Relaxed point defects in C20Si19 (P31m)

Each is one defect in a periodic cell, named by the atoms that it adds and removes. Nearby atoms may have rearranged, and its site needn't be the most stable one. Unless it was free, the lattice is the bulk crystal's, which may come from another functional.

One Si vacancy (C120Si113), relaxed in r2SCAN:
233
Lattice="-7.9671 -4.5998 0 7.9671 -4.5998 0 0 0 32.5937" pbc="T T T"
Si 2.626 -7.675 0.031
Si -5.242 -6.154 0.023
C -2.601 -4.655 0.049
C 2.654 -4.585 0.035
Si 0.062 -3.104 0.046
Si -2.631 -1.557 0.022
C 0.211 -5.711 0.172
C 0.225 -0.387 0.163
C -2.545 -7.694 1.741
C 0.069 -6.092 1.655
C -2.613 -4.622 1.657
C 2.707 -4.597 1.659
C 0.077 -0.068 1.664
C -5.249 -6.152 1.866
C -5.264 -3.079 1.862
C 0.051 -3.075 1.885
C -2.614 -1.555 1.862
Si 0.91 -7.679 2.347
Si -1.7 -6.134 2.342
Si 3.575 -6.124 2.422
Si -4.358 -4.617 2.427
Si 0.964 -4.601 2.422
Si 6.28 -4.627 2.392
Si -1.732 -3.102 2.428
Si 3.624 -3.097 2.387
Si 0.951 -1.554 2.47
C 0.91 -7.682 4.264
C -1.713 -6.136 4.26
C 3.579 -6.132 4.311
C -4.361 -4.613 4.315
C 0.954 -4.617 4.313
C 6.266 -4.617 4.292
C -1.73 -3.097 4.318
C 3.605 -3.097 4.292
C 0.939 -1.544 4.344
Si -2.59 -7.681 4.913
Si -5.249 -6.154 4.936
Si 0.048 -6.147 4.919
Si -7.917 -4.61 4.943
Si -2.602 -4.622 4.943
Si -5.273 -3.078 4.914
Si 0.048 -3.086 4.942
Si -2.608 -1.547 4.926
Si 2.711 -4.611 4.951
C -2.608 -7.679 6.811
C -5.264 -6.152 6.826
C 0.04 -6.149 6.815
C -7.925 -4.611 6.829
C -2.612 -4.621 6.829
C 2.699 -4.611 6.834
C -5.276 -3.081 6.811
C 0.04 -3.084 6.83
C -2.614 -1.547 6.818
Si -3.503 -3.082 7.447
Si -0.844 -7.679 7.456
Si -3.497 -6.152 7.459
Si 1.809 -6.148 7.452
Si -6.155 -4.616 7.454
Si -0.845 -4.617 7.459
Si 4.47 -4.612 7.454
Si 1.811 -3.08 7.462
Si -0.846 -1.548 7.456
C -0.854 -7.68 9.347
C -3.508 -6.15 9.349
C 1.801 -6.148 9.344
C -6.164 -4.615 9.345
C -0.854 -4.617 9.349
C 4.46 -4.613 9.345
C -3.511 -3.082 9.341
C -0.855 -1.548 9.347
C 1.801 -3.081 9.351
Si 0.915 -7.682 9.978
Si -1.74 -6.149 9.982
Si 3.571 -6.148 9.975
Si -4.396 -4.616 9.977
Si 0.915 -4.615 9.98
Si 6.227 -4.614 9.979
Si -1.742 -3.082 9.977
Si 3.571 -3.082 9.981
Si 0.915 -1.548 9.98
C 0.906 -7.681 11.869
C -1.75 -6.148 11.871
C 3.561 -6.148 11.867
C -4.405 -4.615 11.868
C 0.906 -4.615 11.87
C 6.217 -4.614 11.869
C -1.751 -3.081 11.868
C 3.561 -3.082 11.87
C 0.905 -1.547 11.869
Si 0.019 -6.148 12.507
Si -2.637 -4.614 12.506
Si 2.674 -4.615 12.506
Si -5.293 -3.081 12.505
Si 0.018 -3.081 12.505
Si 5.33 -3.081 12.507
Si -2.637 -1.548 12.505
Si 2.674 -1.548 12.506
Si 0.019 -0.014 12.507
C 0.008 -6.147 14.403
C -2.647 -4.614 14.402
C 2.664 -4.614 14.402
C -5.303 -3.081 14.401
C 0.008 -3.081 14.402
C 5.32 -3.081 14.403
C -2.647 -1.547 14.401
C 2.664 -1.547 14.402
C 0.008 -0.014 14.402
Si 0.892 -7.68 15.033
Si -1.764 -6.147 15.033
Si 3.548 -6.147 15.033
Si -4.419 -4.614 15.033
Si 0.892 -4.614 15.033
Si 6.203 -4.614 15.033
Si -1.764 -3.081 15.033
Si 3.548 -3.081 15.033
Si 0.892 -1.547 15.033
C 0.882 -7.68 16.924
C -1.774 -6.147 16.924
C 3.538 -6.147 16.923
C -4.429 -4.613 16.923
C 0.882 -4.613 16.923
C 6.193 -4.613 16.923
C -1.774 -3.08 16.923
C 3.538 -3.08 16.923
C 0.882 -1.547 16.923
Si -0.89 -7.68 17.556
Si -3.546 -6.147 17.556
Si 1.766 -6.147 17.556
Si -6.201 -4.613 17.556
Si -0.89 -4.614 17.556
Si 4.421 -4.613 17.556
Si -3.546 -3.08 17.556
Si 1.766 -3.08 17.556
Si -0.89 -1.547 17.556
C -0.899 -7.679 19.446
C -3.556 -6.147 19.447
C 1.757 -6.146 19.447
C -6.21 -4.613 19.446
C -0.899 -4.613 19.446
C 4.412 -4.613 19.447
C -3.555 -3.079 19.446
C 1.756 -3.08 19.446
C -0.899 -1.546 19.446
Si -0.016 -6.146 20.083
Si -2.672 -4.613 20.082
Si 2.639 -4.613 20.084
Si -5.327 -3.08 20.084
Si -0.017 -3.079 20.082
Si 5.296 -3.079 20.084
Si -2.672 -1.546 20.083
Si 2.639 -1.546 20.084
Si -0.015 -0.013 20.083
C 2.63 -7.679 21.981
C -0.025 -6.146 21.979
C 5.286 -6.146 21.979
C -2.682 -4.613 21.977
C 2.629 -4.612 21.981
C 7.943 -4.612 21.979
C -0.028 -3.079 21.977
C 5.286 -3.079 21.981
C 2.629 -1.546 21.982
Si -0.911 -7.68 22.61
Si -3.569 -6.144 22.61
Si 1.743 -6.146 22.613
Si -6.224 -4.612 22.614
Si -0.913 -4.613 22.607
Si 4.398 -4.613 22.61
Si -3.567 -3.08 22.61
Si 1.739 -3.079 22.611
Si -0.912 -1.545 22.608
C -0.918 -7.68 24.501
C -3.579 -6.144 24.5
C 1.735 -6.146 24.505
C -6.233 -4.612 24.507
C -0.924 -4.613 24.495
C 4.388 -4.612 24.5
C -3.574 -3.08 24.5
C 1.725 -3.08 24.503
C -0.921 -1.543 24.498
Si 0.85 -7.677 25.142
Si 3.507 -6.15 25.135
Si -1.806 -6.148 25.128
Si -4.464 -4.609 25.139
Si 0.839 -4.617 25.136
Si 6.157 -4.612 25.131
Si -1.803 -3.076 25.129
Si 3.496 -3.077 25.124
Si 0.844 -1.543 25.142
C 0.845 -7.677 27.039
C -1.816 -6.152 27.015
C 3.504 -6.152 27.027
C -4.468 -4.605 27.035
C 0.824 -4.625 27.03
C 6.146 -4.608 27.02
C -1.804 -3.074 27.017
C 3.478 -3.076 27.004
C 0.832 -1.538 27.041
Si -2.685 -4.609 27.632
Si 2.6 -4.62 27.624
Si 5.244 -3.077 27.635
Si 2.613 -7.672 27.686
Si -0.061 -6.165 27.684
Si 5.278 -6.147 27.66
Si 7.906 -4.594 27.667
Si -0.042 -3.083 27.67
Si 2.606 -1.54 27.657
C -2.666 -4.607 29.498
C 2.584 -4.634 29.481
C 5.191 -3.078 29.505
C 2.61 -7.666 29.614
C -0.084 -6.187 29.602
C 7.885 -4.574 29.559
C -0.03 -3.087 29.574
C -2.68 -1.549 29.562
C 2.598 -1.526 29.551
Si -3.577 -6.091 30.14
Si 4.32 -4.634 30.138
Si 1.688 -6.103 30.216
Si -6.295 -4.606 30.191
Si -0.922 -4.638 30.206
Si -3.54 -3.114 30.174
Si 1.768 -3.11 30.165
Si -0.885 -1.52 30.19
Si -1.064 -7.698 30.27
C -3.419 -5.971 32.039
C 4.211 -4.65 32.029
C 1.685 -5.882 32.139
C -6.37 -4.666 32.09
C -0.901 -4.7 32.127
C -3.401 -3.254 32.059
C 1.909 -3.224 32.065
C -0.74 -1.422 32.093
Si -2.615 -7.684 32.439
